Relaxed crystal structures

Ba3Fe2Sc2P2O5 (I4/mmm), relaxed in r2SCAN:
{"group": "I4/mmm", "cell": {"a": 4.116, "c": 28.124}, "sites": [["Ba", "2b", 0, 0, 0.5], ["Ba", "4e", 0, 0, 0.3572], ["Sc", "4e", 0, 0, 0.0706], ["Fe", "4d", 0, 0.5, 0.25], ["P", "4e", 0, 0, 0.2078], ["O", "8g", 0, 0.5, 0.0812], ["O", "2a", 0, 0, 0]]}

Ba3Sc2Cr2P2O5 (I4/mmm), relaxed in r2SCAN:
{"group": "I4/mmm", "cell": {"a": 4.162, "c": 28.108}, "sites": [["Ba", "2b", 0, 0, 0.5], ["Ba", "4e", 0, 0, 0.3586], ["Sc", "4e", 0, 0, 0.0703], ["Cr", "4d", 0, 0.5, 0.25], ["P", "4e", 0, 0, 0.2065], ["O", "8g", 0, 0.5, 0.0803], ["O", "2a", 0, 0, 0]]}

Ba3Sc2V2P2O5 (I4/mmm), relaxed in r2SCAN:
{"group": "I4/mmm", "cell": {"a": 4.101, "c": 29.112}, "sites": [["Ba", "2b", 0, 0, 0.5], ["Ba", "4e", 0, 0, 0.3618], ["Sc", "4e", 0, 0, 0.0684], ["V", "4d", 0, 0.5, 0.25], ["P", "4e", 0, 0, 0.2032], ["O", "8g", 0, 0.5, 0.0788], ["O", "2a", 0, 0, 0]]}

Ba3Sc2Cr2Si2O5 (I4/mmm), relaxed in SCAN:
{"group": "I4/mmm", "cell": {"a": 4.185, "c": 28.667}, "sites": [["Ba", "2b", 0, 0, 0.5], ["Ba", "4e", 0, 0, 0.3628], ["Sc", "4e", 0, 0, 0.0687], ["Cr", "4d", 0, 0.5, 0.25], ["Si", "4e", 0, 0, 0.2044], ["O", "8g", 0, 0.5, 0.078], ["O", "2a", 0, 0, 0]]}

Ba3Fe2Sc2Ge2O5 (I4/mmm), relaxed in r2SCAN:
{"group": "I4/mmm", "cell": {"a": 4.16, "c": 28.787}, "sites": [["Ba", "2b", 0, 0, 0.5], ["Ba", "4e", 0, 0, 0.3622], ["Sc", "4e", 0, 0, 0.0688], ["Fe", "4d", 0, 0.5, 0.25], ["Ge", "4e", 0, 0, 0.2051], ["O", "8g", 0, 0.5, 0.0785], ["O", "2a", 0, 0, 0]]}

Ba3Fe2Sc2Si2O5 (I4/mmm), relaxed in r2SCAN:
{"group": "I4/mmm", "cell": {"a": 4.163, "c": 28.22}, "sites": [["Ba", "2b", 0, 0, 0.5], ["Ba", "4e", 0, 0, 0.3593], ["Sc", "4e", 0, 0, 0.0701], ["Fe", "4d", 0, 0.5, 0.25], ["Si", "4e", 0, 0, 0.212], ["O", "8g", 0, 0.5, 0.0801], ["O", "2a", 0, 0, 0]]}

Ba3Fe2Sc2GePO5 (I4mm), relaxed in r2SCAN:
{"group": "I4mm", "cell": {"a": 4.133, "c": 28.458}, "sites": [["Ba", "2a", 0, 0, 0.5], ["Ba", "2a", 0, 0, 0.3589], ["Ba", "2a", 0, 0, 0.6395], ["Sc", "2a", 0, 0, 0.0689], ["Sc", "2a", 0, 0, 0.9294], ["Fe", "4b", 0, 0.5, 0.2531], ["Ge", "2a", 0, 0, 0.2064], ["P", "2a", 0, 0, 0.7922], ["O", "4b", 0, 0.5, 0.0783], ["O", "4b", 0, 0.5, 0.9185], ["O", "2a", 0, 0, -0.0011]]}
